Relaxed surfaces of CaDyNi4P4 (P4/mmm)

Miller indices refer to the conventional cell with roughly a = 3.9 Å, c = 9.4 Å. A slab's termination, or an adsorbate's site, needn't be the most stable one. Unless it was free, the lattice is the bulk crystal's, which may come from another functional.

A (103) slab (3 Ca, 3 Dy, 12 Ni and 12 P atoms), relaxed in r2SCAN:
30
Lattice="3.8715 0 0 0 14.8836 0 0 0 21.4204" pbc="T T F"
P 1.936 7.987 7.895
Ni 0 2.644 8.017
Ni 1.936 10.198 8.041
P 0 0.408 8.066
Ca 0 5.833 8.07
P 1.936 3.546 8.445
P 0 11.115 8.381
Dy 1.936 13.25 8.387
Ni 1.936 1.266 8.841
Ni 0 8.786 8.792
Ni 1.936 7.333 10.062
P 1.936 5.064 10.29
Ni 0 14.733 10.26
P 0 12.466 10.464
Ca 0 2.799 10.71
Dy 1.936 10.241 10.71
P 0 8.016 10.957
P 1.936 0.535 11.13
Ni 0 5.749 11.16
Ni 1.936 13.149 11.358
Ni 1.936 4.332 12.579
Ni 0 11.696 12.628
P 1.936 2.053 12.975
Dy 1.936 7.232 13.034
P 0 9.367 13.039
Ni 0 2.955 13.403
P 0 5.191 13.354
Ni 1.936 10.284 13.379
Ca 0 14.65 13.351
P 1.936 12.496 13.525

A (103) slab with H added as an adsorbate (6 Ca, 6 Dy, 1 H, 24 Ni and 24 P atoms), relaxed in r2SCAN with the first 32 atoms held:
61
Lattice="7.7429 0 0 0 14.8836 0 0 0 21.4204" pbc="T T F"
P 1.936 7.987 6.645
P 5.807 7.987 6.645
P 0 0.408 6.816
P 3.871 0.408 6.816
Ni 0 2.644 6.767
Ni 3.871 2.644 6.767
Ca 0 5.833 6.82
Ca 3.871 5.833 6.82
Ni 1.936 10.198 6.791
Ni 5.807 10.198 6.791
P 0 11.115 7.131
P 3.871 11.115 7.131
Dy 1.936 13.25 7.137
Dy 5.807 13.25 7.137
P 1.936 3.546 7.195
P 5.807 3.546 7.195
Ni 0 8.786 7.542
Ni 3.871 8.786 7.542
Ni 1.936 1.266 7.591
Ni 5.807 1.266 7.591
Ni 1.936 7.333 8.812
Ni 5.807 7.333 8.812
P 1.936 5.064 9.04
P 5.807 5.064 9.04
Ni 0 14.733 9.01
Ni 3.871 14.733 9.01
P 0 12.466 9.214
P 3.871 12.466 9.214
Ca 0 2.799 9.46
Ca 3.871 2.799 9.46
Dy 1.936 10.241 9.46
Dy 5.807 10.241 9.46
P -0.001 8.012 9.706
P 3.872 8.012 9.706
P 5.807 0.539 9.863
P 1.936 0.556 9.87
Ni 0.001 5.748 9.911
Ni 3.871 5.748 9.911
Ni 1.936 13.193 10.114
Ni 5.807 13.155 10.109
Ni 1.936 4.327 11.328
Ni 5.807 4.327 11.331
Ni 3.879 11.672 11.384
Ni 7.735 11.672 11.384
P 1.936 2.045 11.734
P 5.807 2.051 11.731
Dy 1.936 7.218 11.778
Dy 5.807 7.223 11.78
P 3.879 9.351 11.795
P 7.735 9.35 11.795
P 0 5.184 12.102
P 3.872 5.184 12.102
Ni 5.807 10.274 12.133
Ca 3.904 14.668 12.06
Ca 7.711 14.668 12.061
Ni 0.001 2.95 12.155
Ni 3.87 2.95 12.155
Ni 1.936 10.225 12.164
P 1.935 12.405 12.183
P 5.807 12.496 12.287
H 1.934 13.355 13.311

A (103) slab with H added as an adsorbate (6 Ca, 6 Dy, 1 H, 24 Ni and 24 P atoms), relaxed in r2SCAN with the first 32 atoms held:
61
Lattice="7.7429 0 0 0 14.8836 0 0 0 21.4204" pbc="T T F"
P 1.936 7.987 6.645
P 5.807 7.987 6.645
P 0 0.408 6.816
P 3.871 0.408 6.816
Ni 0 2.644 6.767
Ni 3.871 2.644 6.767
Ca 0 5.833 6.82
Ca 3.871 5.833 6.82
Ni 1.936 10.198 6.791
Ni 5.807 10.198 6.791
P 0 11.115 7.131
P 3.871 11.115 7.131
Dy 1.936 13.25 7.137
Dy 5.807 13.25 7.137
P 1.936 3.546 7.195
P 5.807 3.546 7.195
Ni 0 8.786 7.542
Ni 3.871 8.786 7.542
Ni 1.936 1.266 7.591
Ni 5.807 1.266 7.591
Ni 1.936 7.333 8.812
Ni 5.807 7.333 8.812
P 1.936 5.064 9.04
P 5.807 5.064 9.04
Ni 0 14.733 9.01
Ni 3.871 14.733 9.01
P 0 12.466 9.214
P 3.871 12.466 9.214
Ca 0 2.799 9.46
Ca 3.871 2.799 9.46
Dy 1.936 10.241 9.46
Dy 5.807 10.241 9.46
P 0.005 8.019 9.692
P 3.867 8.019 9.692
P 1.936 0.531 9.883
P 5.807 0.538 9.878
Ni 3.872 5.76 9.915
Ni 7.742 5.759 9.915
Ni 1.936 13.129 10.113
Ni 5.807 13.159 10.095
Ni 1.936 4.338 11.341
Ni 5.807 4.333 11.318
Ni 0.013 11.659 11.358
Ni 3.859 11.659 11.358
P 3.885 9.395 11.634
P 7.729 9.395 11.634
P 5.807 2.044 11.722
P 1.936 2.053 11.729
Dy 5.807 7.218 11.772
Dy 1.936 7.263 11.849
P 0.001 5.196 12.108
P 3.87 5.196 12.108
Ni 5.807 10.271 12.121
Ca 0.006 14.627 12.095
Ca 3.866 14.627 12.095
Ni 3.874 2.955 12.153
Ni 7.74 2.955 12.152
P 1.936 12.406 12.268
P 5.807 12.48 12.254
Ni 1.936 10.136 12.373
H 1.936 8.999 13.42

A (103) slab with H added as an adsorbate (6 Ca, 6 Dy, 1 H, 24 Ni and 24 P atoms), relaxed in r2SCAN with the first 32 atoms held:
61
Lattice="7.7429 0 0 0 14.8836 0 0 0 21.4204" pbc="T T F"
P 1.936 7.987 6.645
P 5.807 7.987 6.645
P 0 0.408 6.816
P 3.871 0.408 6.816
Ni 0 2.644 6.767
Ni 3.871 2.644 6.767
Ca 0 5.833 6.82
Ca 3.871 5.833 6.82
Ni 1.936 10.198 6.791
Ni 5.807 10.198 6.791
P 0 11.115 7.131
P 3.871 11.115 7.131
Dy 1.936 13.25 7.137
Dy 5.807 13.25 7.137
P 1.936 3.546 7.195
P 5.807 3.546 7.195
Ni 0 8.786 7.542
Ni 3.871 8.786 7.542
Ni 1.936 1.266 7.591
Ni 5.807 1.266 7.591
Ni 1.936 7.333 8.812
Ni 5.807 7.333 8.812
P 1.936 5.064 9.04
P 5.807 5.064 9.04
Ni 0 14.733 9.01
Ni 3.871 14.733 9.01
P 0 12.466 9.214
P 3.871 12.466 9.214
Ca 0 2.799 9.46
Ca 3.871 2.799 9.46
Dy 1.936 10.241 9.46
Dy 5.807 10.241 9.46
P 0 8.021 9.667
P 3.871 8.012 9.707
P 1.937 0.545 9.874
P 5.806 0.545 9.874
Ni 0 5.738 9.919
Ni 3.871 5.754 9.918
Ni 1.95 13.152 10.121
Ni 5.793 13.152 10.121
Ni 1.941 4.383 11.319
Ni 5.802 4.383 11.319
Ni 0 11.735 11.438
Ni 3.871 11.728 11.374
P 1.941 2.089 11.738
P 5.802 2.089 11.738
P 3.871 9.409 11.682
Dy 1.878 7.309 11.793
Dy 5.865 7.309 11.793
Ni 0 2.997 12.146
Ni 3.871 3.018 12.149
P 0 5.22 12.11
P 3.871 5.262 12.118
Ca 0 14.707 12.095
Ca 3.871 14.694 12.105
Ni 1.964 10.341 12.174
Ni 5.779 10.341 12.174
P 1.927 12.542 12.285
P 5.816 12.542 12.285
P 0 9.476 12.636
H 0 9.743 14.047

A (103) slab with S added as an adsorbate (6 Ca, 6 Dy, 24 Ni, 24 P and 1 S atoms), relaxed in r2SCAN with the first 32 atoms held:
61
Lattice="7.7429 0 0 0 14.8836 0 0 0 21.4204" pbc="T T F"
P 1.936 7.987 6.645
P 5.807 7.987 6.645
P 0 0.408 6.816
P 3.871 0.408 6.816
Ni 0 2.644 6.767
Ni 3.871 2.644 6.767
Ca 0 5.833 6.82
Ca 3.871 5.833 6.82
Ni 1.936 10.198 6.791
Ni 5.807 10.198 6.791
P 0 11.115 7.131
P 3.871 11.115 7.131
Dy 1.936 13.25 7.137
Dy 5.807 13.25 7.137
P 1.936 3.546 7.195
P 5.807 3.546 7.195
Ni 0 8.786 7.542
Ni 3.871 8.786 7.542
Ni 1.936 1.266 7.591
Ni 5.807 1.266 7.591
Ni 1.936 7.333 8.812
Ni 5.807 7.333 8.812
P 1.936 5.064 9.04
P 5.807 5.064 9.04
Ni 0 14.733 9.01
Ni 3.871 14.733 9.01
P 0 12.466 9.214
P 3.871 12.466 9.214
Ca 0 2.799 9.46
Ca 3.871 2.799 9.46
Dy 1.936 10.241 9.46
Dy 5.807 10.241 9.46
P 0 7.996 9.738
P 3.871 8.023 9.711
P 1.94 0.528 9.876
P 5.803 0.528 9.876
Ni 3.871 5.77 9.921
Ni 0 5.737 9.997
Ni 1.935 13.145 10.108
Ni 5.808 13.145 10.108
Ni 1.938 4.306 11.309
Ni 5.805 4.306 11.309
Ni 0 11.72 11.372
Ni 3.871 11.694 11.371
P 0 9.44 11.637
P 1.954 2.021 11.709
P 5.789 2.021 11.709
P 3.871 9.356 11.781
Dy 1.935 7.238 11.856
Dy 5.808 7.238 11.856
P 0 5.012 12.095
P 3.871 5.188 12.117
Ni 1.935 10.288 12.122
Ni 5.808 10.288 12.122
Ca 0 14.639 12.107
Ca 3.871 14.642 12.104
Ni 0 2.859 12.165
Ni 3.871 2.951 12.155
P 1.943 12.5 12.274
P 5.8 12.5 12.274
S 0 6.451 13.658

A (103) slab with S added as an adsorbate (6 Ca, 6 Dy, 24 Ni, 24 P and 1 S atoms), relaxed in r2SCAN with the first 32 atoms held:
61
Lattice="7.7429 0 0 0 14.8836 0 0 0 21.4204" pbc="T T F"
P 1.936 7.987 6.645
P 5.807 7.987 6.645
P 0 0.408 6.816
P 3.871 0.408 6.816
Ni 0 2.644 6.767
Ni 3.871 2.644 6.767
Ca 0 5.833 6.82
Ca 3.871 5.833 6.82
Ni 1.936 10.198 6.791
Ni 5.807 10.198 6.791
P 0 11.115 7.131
P 3.871 11.115 7.131
Dy 1.936 13.25 7.137
Dy 5.807 13.25 7.137
P 1.936 3.546 7.195
P 5.807 3.546 7.195
Ni 0 8.786 7.542
Ni 3.871 8.786 7.542
Ni 1.936 1.266 7.591
Ni 5.807 1.266 7.591
Ni 1.936 7.333 8.812
Ni 5.807 7.333 8.812
P 1.936 5.064 9.04
P 5.807 5.064 9.04
Ni 0 14.733 9.01
Ni 3.871 14.733 9.01
P 0 12.466 9.214
P 3.871 12.466 9.214
Ca 0 2.799 9.46
Ca 3.871 2.799 9.46
Dy 1.936 10.241 9.46
Dy 5.807 10.241 9.46
P -0.001 8.013 9.702
P 3.872 8.013 9.702
P 1.936 0.549 9.897
P 5.807 0.533 9.879
Ni 0 5.751 9.909
Ni 3.871 5.751 9.909
Ni 5.807 13.159 10.113
Ni 1.936 13.166 10.152
Ni 1.936 4.346 11.308
Ni 5.807 4.339 11.324
Ni 0.006 11.67 11.366
Ni 3.866 11.67 11.366
P 1.936 2.085 11.678
P 5.807 2.066 11.712
Dy 1.936 7.224 11.778
Dy 5.807 7.229 11.783
P 3.882 9.359 11.786
P 7.733 9.359 11.786
Ni 0.002 2.967 12.145
Ni 3.87 2.967 12.145
P 3.872 5.197 12.101
P 7.742 5.197 12.101
Ni 5.807 10.283 12.139
Ni 1.936 10.224 12.163
P 1.936 12.383 12.228
Ca 3.877 14.679 12.189
Ca 7.737 14.679 12.189
P 5.807 12.495 12.274
S 1.936 13.656 13.879

A (103) slab with H added as an adsorbate (6 Ca, 6 Dy, 1 H, 24 Ni and 24 P atoms), relaxed in HSE06+D4 with the first 32 atoms held:
61
Lattice="7.7429 0 0 0 14.8836 0 0 0 21.4204" pbc="T T F"
P 1.936 7.987 6.645
P 5.807 7.987 6.645
P 0 0.408 6.816
P 3.871 0.408 6.816
Ni 0 2.644 6.767
Ni 3.871 2.644 6.767
Ca 0 5.833 6.82
Ca 3.871 5.833 6.82
Ni 1.936 10.198 6.791
Ni 5.807 10.198 6.791
P 0 11.115 7.131
P 3.871 11.115 7.131
Dy 1.936 13.25 7.137
Dy 5.807 13.25 7.137
P 1.936 3.546 7.195
P 5.807 3.546 7.195
Ni 0 8.786 7.542
Ni 3.871 8.786 7.542
Ni 1.936 1.266 7.591
Ni 5.807 1.266 7.591
Ni 1.936 7.333 8.812
Ni 5.807 7.333 8.812
P 1.936 5.064 9.04
P 5.807 5.064 9.04
Ni 0 14.733 9.01
Ni 3.871 14.733 9.01
P 0 12.466 9.214
P 3.871 12.466 9.214
Ca 0 2.799 9.46
Ca 3.871 2.799 9.46
Dy 1.936 10.241 9.46
Dy 5.807 10.241 9.46
P -0.001 7.976 9.708
P 3.872 7.976 9.708
Ni 3.872 5.742 9.841
Ni 7.742 5.742 9.841
P 1.936 0.525 9.883
P 5.807 0.509 9.873
Ni 5.807 13.128 10.049
Ni 1.936 13.177 10.071
Ni 1.936 4.235 11.331
Ni 5.807 4.239 11.329
Ni 3.884 11.579 11.34
Ni 7.731 11.579 11.34
P 1.936 1.982 11.63
P 5.807 1.985 11.62
P 3.878 9.288 11.632
P 7.736 9.288 11.632
Dy 1.936 7.118 11.727
Dy 5.807 7.122 11.731
P 0.001 5.119 12.004
P 3.871 5.119 12.004
Ca 3.912 14.566 12.003
Ca 7.702 14.566 12.003
Ni 3.872 2.852 12.122
Ni 7.742 2.852 12.122
Ni 1.936 10.131 12.121
Ni 5.807 10.173 12.107
P 1.936 12.328 12.114
P 5.807 12.42 12.203
H 1.936 13.212 13.283

A (103) slab with S added as an adsorbate (6 Ca, 6 Dy, 24 Ni, 24 P and 1 S atoms), relaxed in HSE06+D4 with the first 32 atoms held:
61
Lattice="7.7429 0 0 0 14.8836 0 0 0 21.4204" pbc="T T F"
P 1.936 7.987 6.645
P 5.807 7.987 6.645
P 0 0.408 6.816
P 3.871 0.408 6.816
Ni 0 2.644 6.767
Ni 3.871 2.644 6.767
Ca 0 5.833 6.82
Ca 3.871 5.833 6.82
Ni 1.936 10.198 6.791
Ni 5.807 10.198 6.791
P 0 11.115 7.131
P 3.871 11.115 7.131
Dy 1.936 13.25 7.137
Dy 5.807 13.25 7.137
P 1.936 3.546 7.195
P 5.807 3.546 7.195
Ni 0 8.786 7.542
Ni 3.871 8.786 7.542
Ni 1.936 1.266 7.591
Ni 5.807 1.266 7.591
Ni 1.936 7.333 8.812
Ni 5.807 7.333 8.812
P 1.936 5.064 9.04
P 5.807 5.064 9.04
Ni 0 14.733 9.01
Ni 3.871 14.733 9.01
P 0 12.466 9.214
P 3.871 12.466 9.214
Ca 0 2.799 9.46
Ca 3.871 2.799 9.46
Dy 1.936 10.241 9.46
Dy 5.807 10.241 9.46
P 0 7.945 9.735
P 3.871 7.985 9.715
P 1.943 0.486 9.893
P 5.8 0.486 9.893
Ni 3.871 5.755 9.859
Ni 0 5.7 9.974
Ni 1.934 13.109 10.07
Ni 5.808 13.109 10.07
Ni 1.932 4.229 11.298
Ni 5.811 4.229 11.298
Ni 0 11.648 11.326
Ni 3.871 11.627 11.339
P 0 9.383 11.527
P 1.955 1.972 11.62
P 5.788 1.972 11.62
P 3.871 9.302 11.631
Dy 1.95 7.166 11.79
Dy 5.793 7.166 11.79
P 0 4.959 12.035
P 3.871 5.144 12.035
Ni 0 2.796 12.14
Ni 3.871 2.885 12.14
Ni 1.932 10.215 12.084
Ni 5.811 10.215 12.084
Ca 0 14.556 12.062
Ca 3.871 14.559 12.064
P 1.946 12.442 12.21
P 5.797 12.442 12.21
S 0 6.409 13.568

A (103) slab (3 Ca, 3 Dy, 12 Ni and 12 P atoms), relaxed in RPBE:
30
Lattice="3.9315 0 0 0 15.118 0 0 0 21.5193" pbc="T T F"
P 1.966 8.131 7.879
Ni 0 2.692 8.001
Ni 1.966 10.383 8.022
P 0 0.411 8.076
Ca 0 5.94 8.092
P 1.966 3.607 8.443
P 0 11.31 8.381
Dy 1.966 13.463 8.435
Ni 0 8.94 8.79
Ni 1.966 1.289 8.855
Ni 1.966 7.456 10.079
P 1.966 5.146 10.329
Ni 0 14.964 10.31
P 0 12.653 10.519
Ca 0 2.849 10.76
Dy 1.966 10.408 10.76
P 0 8.163 11
P 1.966 0.552 11.191
Ni 0 5.852 11.209
Ni 1.966 13.36 11.44
Ni 1.966 4.409 12.664
Ni 0 11.876 12.73
P 1.966 2.091 13.076
Dy 1.966 7.353 13.084
P 0 9.506 13.138
P 0 5.287 13.443
Ca 0 14.875 13.428
Ni 0 3.006 13.518
Ni 1.966 10.433 13.497
P 1.966 12.685 13.641

A (103) slab with O added as an adsorbate (6 Ca, 6 Dy, 24 Ni, 1 O and 24 P atoms), relaxed in RPBE with the first 32 atoms held:
61
Lattice="7.863 0 0 0 15.118 0 0 0 21.5193" pbc="T T F"
P 1.966 8.131 6.629
P 5.897 8.131 6.629
P 0 0.411 6.826
P 3.932 0.411 6.826
Ni 0 2.692 6.751
Ni 3.932 2.692 6.751
Ca 0 5.94 6.842
Ca 3.932 5.94 6.842
Ni 1.966 10.383 6.772
Ni 5.897 10.383 6.772
P 0 11.31 7.131
P 3.932 11.31 7.131
P 1.966 3.607 7.193
P 5.897 3.607 7.193
Dy 1.966 13.463 7.185
Dy 5.897 13.463 7.185
Ni 0 8.94 7.54
Ni 3.932 8.94 7.54
Ni 1.966 1.289 7.605
Ni 5.897 1.289 7.605
Ni 1.966 7.456 8.829
Ni 5.897 7.456 8.829
P 1.966 5.146 9.079
P 5.897 5.146 9.079
Ni 0 14.964 9.06
Ni 3.932 14.964 9.06
P 0 12.653 9.269
P 3.932 12.653 9.269
Ca 0 2.849 9.51
Ca 3.932 2.849 9.51
Dy 1.966 10.408 9.51
Dy 5.897 10.408 9.51
P 3.933 8.165 9.746
P 7.862 8.165 9.746
P 5.897 0.569 9.942
P 1.966 0.543 9.956
Ni 0 5.859 9.959
Ni 3.931 5.859 9.959
Ni 1.966 13.367 10.212
Ni 5.897 13.359 10.166
Ni 1.966 4.417 11.409
Ni 5.897 4.424 11.39
Ni 3.94 11.874 11.469
Ni 7.855 11.874 11.469
P 1.966 2.094 11.822
P 5.897 2.128 11.789
Dy 1.966 7.363 11.834
Dy 5.897 7.357 11.834
P 0.004 9.514 11.9
P 3.928 9.514 11.9
P 0.001 5.298 12.191
P 3.931 5.298 12.191
Ni 0.002 3.02 12.263
Ni 3.929 3.02 12.263
Ni 5.897 10.417 12.31
Ni 1.966 10.453 12.254
P 5.897 12.611 12.274
Ca 3.986 14.891 12.282
Ca 7.809 14.891 12.282
P 1.966 12.714 12.417
O 5.897 13.851 13.309

A (103) slab with O added as an adsorbate (6 Ca, 6 Dy, 24 Ni, 1 O and 24 P atoms), relaxed in RPBE with the first 32 atoms held:
61
Lattice="7.863 0 0 0 15.118 0 0 0 21.5193" pbc="T T F"
P 1.966 8.131 6.629
P 5.897 8.131 6.629
P 0 0.411 6.826
P 3.932 0.411 6.826
Ni 0 2.692 6.751
Ni 3.932 2.692 6.751
Ca 0 5.94 6.842
Ca 3.932 5.94 6.842
Ni 1.966 10.383 6.772
Ni 5.897 10.383 6.772
P 0 11.31 7.131
P 3.932 11.31 7.131
P 1.966 3.607 7.193
P 5.897 3.607 7.193
Dy 1.966 13.463 7.185
Dy 5.897 13.463 7.185
Ni 0 8.94 7.54
Ni 3.932 8.94 7.54
Ni 1.966 1.289 7.605
Ni 5.897 1.289 7.605
Ni 1.966 7.456 8.829
Ni 5.897 7.456 8.829
P 1.966 5.146 9.079
P 5.897 5.146 9.079
Ni 0 14.964 9.06
Ni 3.932 14.964 9.06
P 0 12.653 9.269
P 3.932 12.653 9.269
Ca 0 2.849 9.51
Ca 3.932 2.849 9.51
Dy 1.966 10.408 9.51
Dy 5.897 10.408 9.51
P 0 8.148 9.772
P 3.932 8.168 9.763
P 1.968 0.551 9.937
P 5.895 0.552 9.937
Ni 0 5.825 9.99
Ni 3.93 5.879 9.983
Ni 1.967 13.361 10.189
Ni 5.896 13.361 10.189
Ni 1.963 4.409 11.387
Ni 5.901 4.409 11.387
Ni 0 11.905 11.48
Ni 3.932 11.887 11.472
P 1.981 2.073 11.823
P 5.883 2.073 11.823
P 0 9.6 11.772
Dy 1.907 7.358 11.922
Dy 5.955 7.358 11.922
P 3.931 9.487 11.888
P 0 5.136 12.127
P 3.932 5.318 12.224
Ni 1.977 10.448 12.247
Ni 5.886 10.448 12.247
Ca 0 14.885 12.182
Ca 3.932 14.884 12.177
Ni 0 2.954 12.301
Ni 3.932 3.031 12.263
P 1.972 12.701 12.389
P 5.891 12.701 12.389
O 0 6.481 13.09

A (103) slab with CO added as an adsorbate (1 C, 6 Ca, 6 Dy, 24 Ni, 1 O and 24 P atoms), relaxed in RPBE with the first 32 atoms held:
62
Lattice="7.863 0 0 0 15.118 0 0 0 21.5193" pbc="T T F"
P 1.966 8.131 6.629
P 5.897 8.131 6.629
P 0 0.411 6.826
P 3.932 0.411 6.826
Ni 0 2.692 6.751
Ni 3.932 2.692 6.751
Ca 0 5.94 6.842
Ca 3.932 5.94 6.842
Ni 1.966 10.383 6.772
Ni 5.897 10.383 6.772
P 0 11.31 7.131
P 3.932 11.31 7.131
P 1.966 3.607 7.193
P 5.897 3.607 7.193
Dy 1.966 13.463 7.185
Dy 5.897 13.463 7.185
Ni 0 8.94 7.54
Ni 3.932 8.94 7.54
Ni 1.966 1.289 7.605
Ni 5.897 1.289 7.605
Ni 1.966 7.456 8.829
Ni 5.897 7.456 8.829
P 1.966 5.146 9.079
P 5.897 5.146 9.079
Ni 0 14.964 9.06
Ni 3.932 14.964 9.06
P 0 12.653 9.269
P 3.932 12.653 9.269
Ca 0 2.849 9.51
Ca 3.932 2.849 9.51
Dy 1.966 10.408 9.51
Dy 5.897 10.408 9.51
P 0 8.155 9.755
P 3.932 8.168 9.754
P 1.967 0.567 9.931
P 5.896 0.567 9.931
Ni 0 5.84 9.958
Ni 3.932 5.866 9.954
Ni 1.967 13.37 10.191
Ni 5.897 13.37 10.191
Ni 1.945 4.4 11.372
Ni 5.918 4.4 11.372
Ni 0 11.883 11.477
Ni 3.932 11.888 11.48
P 1.96 2.095 11.752
P 5.903 2.095 11.752
Dy 1.963 7.344 11.836
Dy 5.9 7.344 11.836
P 0 9.515 11.883
P 3.932 9.502 11.884
Ni 3.932 3.009 12.228
P 0 5.28 12.191
P 3.932 5.27 12.173
Ni 1.969 10.438 12.247
Ni 5.894 10.438 12.247
Ca 0 14.899 12.194
Ca 3.932 14.888 12.172
P 1.964 12.692 12.387
P 5.899 12.692 12.387
Ni 0 2.978 12.618
C 0.001 2.823 14.397
O 0.002 2.716 15.554

A (103) slab (6 Ca, 6 Dy, 24 Ni and 24 P atoms), relaxed in RPBE with the first 32 atoms held:
60
Lattice="7.863 0 0 0 15.118 0 0 0 21.5193" pbc="T T F"
P 1.966 8.131 6.629
P 5.897 8.131 6.629
P 0 0.411 6.826
P 3.932 0.411 6.826
Ni 0 2.692 6.751
Ni 3.932 2.692 6.751
Ca 0 5.94 6.842
Ca 3.932 5.94 6.842
Ni 1.966 10.383 6.772
Ni 5.897 10.383 6.772
P 0 11.31 7.131
P 3.932 11.31 7.131
P 1.966 3.607 7.193
P 5.897 3.607 7.193
Dy 1.966 13.463 7.185
Dy 5.897 13.463 7.185
Ni 0 8.94 7.54
Ni 3.932 8.94 7.54
Ni 1.966 1.289 7.605
Ni 5.897 1.289 7.605
Ni 1.966 7.456 8.829
Ni 5.897 7.456 8.829
P 1.966 5.146 9.079
P 5.897 5.146 9.079
Ni 0 14.964 9.06
Ni 3.932 14.964 9.06
P 0 12.653 9.269
P 3.932 12.653 9.269
Ca 0 2.849 9.51
Ca 3.932 2.849 9.51
Dy 1.966 10.408 9.51
Dy 5.897 10.408 9.51
P 0 8.162 9.751
P 3.932 8.162 9.75
P 1.966 0.553 9.938
P 5.897 0.553 9.938
Ni 3.932 5.85 9.961
Ni 0 5.85 9.961
Ni 1.966 13.36 10.192
Ni 5.897 13.36 10.192
Ni 1.966 4.411 11.412
Ni 5.897 4.411 11.412
Ni 0 11.88 11.48
Ni 3.932 11.881 11.48
P 1.966 2.092 11.833
P 5.897 2.092 11.833
Dy 1.966 7.355 11.833
Dy 5.897 7.355 11.833
P 0 9.509 11.891
P 3.932 9.509 11.89
P 0 5.288 12.193
P 3.932 5.289 12.193
Ni 1.966 10.436 12.248
Ni 5.897 10.436 12.248
Ca 0 14.88 12.179
Ca 3.932 14.88 12.179
Ni 0 3.009 12.27
Ni 3.932 3.009 12.27
P 1.966 12.688 12.39
P 5.897 12.688 12.39

A (103) slab (4 Ca, 4 Dy, 16 Ni and 16 P atoms), relaxed in r2SCAN:
40
Lattice="3.8715 0 0 0 14.8836 0 0 0 23.8414" pbc="T T F"
P 0 0.459 7.993
Ni 0 2.696 8.006
P 1.936 8.032 7.976
Ca 0 5.854 8.137
Ni 1.936 10.242 8.085
P 1.936 3.594 8.44
P 0 11.141 8.444
Dy 1.936 13.288 8.376
Ni 1.936 1.297 8.754
Ni 0 8.82 8.789
Ni 1.936 7.271 10.104
Ni 0 14.702 10.168
P 1.936 5.041 10.324
P 0 12.462 10.428
Ca 0 2.789 10.705
Dy 1.936 10.218 10.758
P 1.936 0.54 10.993
P 0 8.019 10.955
Ni 0 5.748 11.28
Ni 1.936 13.135 11.341
Ni 1.936 4.326 12.501
Ni 0 11.713 12.561
P 1.936 2.037 12.849
P 0 9.443 12.886
Dy 1.936 7.244 13.083
Ca 0 14.672 13.136
P 0 4.999 13.413
P 1.936 12.42 13.517
Ni 0 2.759 13.673
Ni 1.936 10.191 13.737
Ni 1.936 1.281 15.087
Ni 0 8.641 15.052
P 0 6.32 15.397
P 1.936 13.867 15.402
Dy 1.936 4.173 15.466
Ca 0 11.607 15.704
P 0 2.118 15.848
Ni 1.936 7.219 15.756
Ni 0 14.765 15.835
P 1.936 9.429 15.866

A (103) slab with H added as an adsorbate (8 Ca, 8 Dy, 1 H, 32 Ni and 32 P atoms), relaxed in r2SCAN with the first 40 atoms held:
81
Lattice="7.7429 0 0 0 14.8836 0 0 0 23.8414" pbc="T T F"
P 0 0.459 6.743
P 3.871 0.459 6.743
P 1.936 8.032 6.726
P 5.807 8.032 6.726
Ni 0 2.696 6.756
Ni 3.871 2.696 6.756
Ni 1.936 10.242 6.835
Ni 5.807 10.242 6.835
Ca 0 5.854 6.887
Ca 3.871 5.854 6.887
Dy 1.936 13.288 7.126
Dy 5.807 13.288 7.126
P 1.936 3.594 7.19
P 5.807 3.594 7.19
P 0 11.141 7.194
P 3.871 11.141 7.194
Ni 1.936 1.297 7.504
Ni 5.807 1.297 7.504
Ni 0 8.82 7.539
Ni 3.871 8.82 7.539
Ni 1.936 7.271 8.854
Ni 5.807 7.271 8.854
Ni 0 14.702 8.918
Ni 3.871 14.702 8.918
P 1.936 5.041 9.074
P 5.807 5.041 9.074
P 0 12.462 9.178
P 3.871 12.462 9.178
Ca 0 2.789 9.455
Ca 3.871 2.789 9.455
Dy 1.936 10.218 9.508
Dy 5.807 10.218 9.508
P 1.936 0.54 9.743
P 5.807 0.54 9.743
P 0 8.019 9.705
P 3.871 8.019 9.705
Ni 0 5.748 10.03
Ni 3.871 5.748 10.03
Ni 1.936 13.135 10.091
Ni 5.807 13.135 10.091
Ni 1.936 4.325 11.246
Ni 5.807 4.329 11.247
Ni 0.004 11.713 11.311
Ni 3.868 11.712 11.311
P 1.936 2.033 11.592
P 5.807 2.036 11.589
P 3.873 9.442 11.625
P 7.741 9.442 11.624
Dy 1.936 7.229 11.814
Dy 5.807 7.242 11.833
Ca 3.874 14.676 11.882
Ca 7.741 14.676 11.882
P 3.872 4.999 12.162
P 7.742 4.998 12.162
P 1.936 12.436 12.266
P 5.808 12.419 12.258
Ni -0.001 2.763 12.42
Ni 3.872 2.764 12.42
Ni 1.936 10.211 12.508
Ni 5.808 10.181 12.493
Ni 1.936 1.286 13.827
Ni 5.808 1.287 13.831
Ni 3.877 8.648 13.806
Ni 7.734 8.645 13.802
P 3.875 6.331 14.142
P 7.737 6.33 14.142
P 1.936 13.875 14.145
P 5.808 13.88 14.141
Dy 1.936 4.177 14.211
Dy 5.807 4.182 14.214
Ca 3.901 11.635 14.438
Ca 7.716 11.632 14.444
Ni 1.934 7.2 14.525
Ni 5.806 7.238 14.494
P 0.001 2.129 14.593
P 3.871 2.128 14.593
P 1.933 9.387 14.563
P 5.807 9.464 14.648
Ni 0.001 14.774 14.581
Ni 3.872 14.774 14.58
H 1.911 10.375 15.67
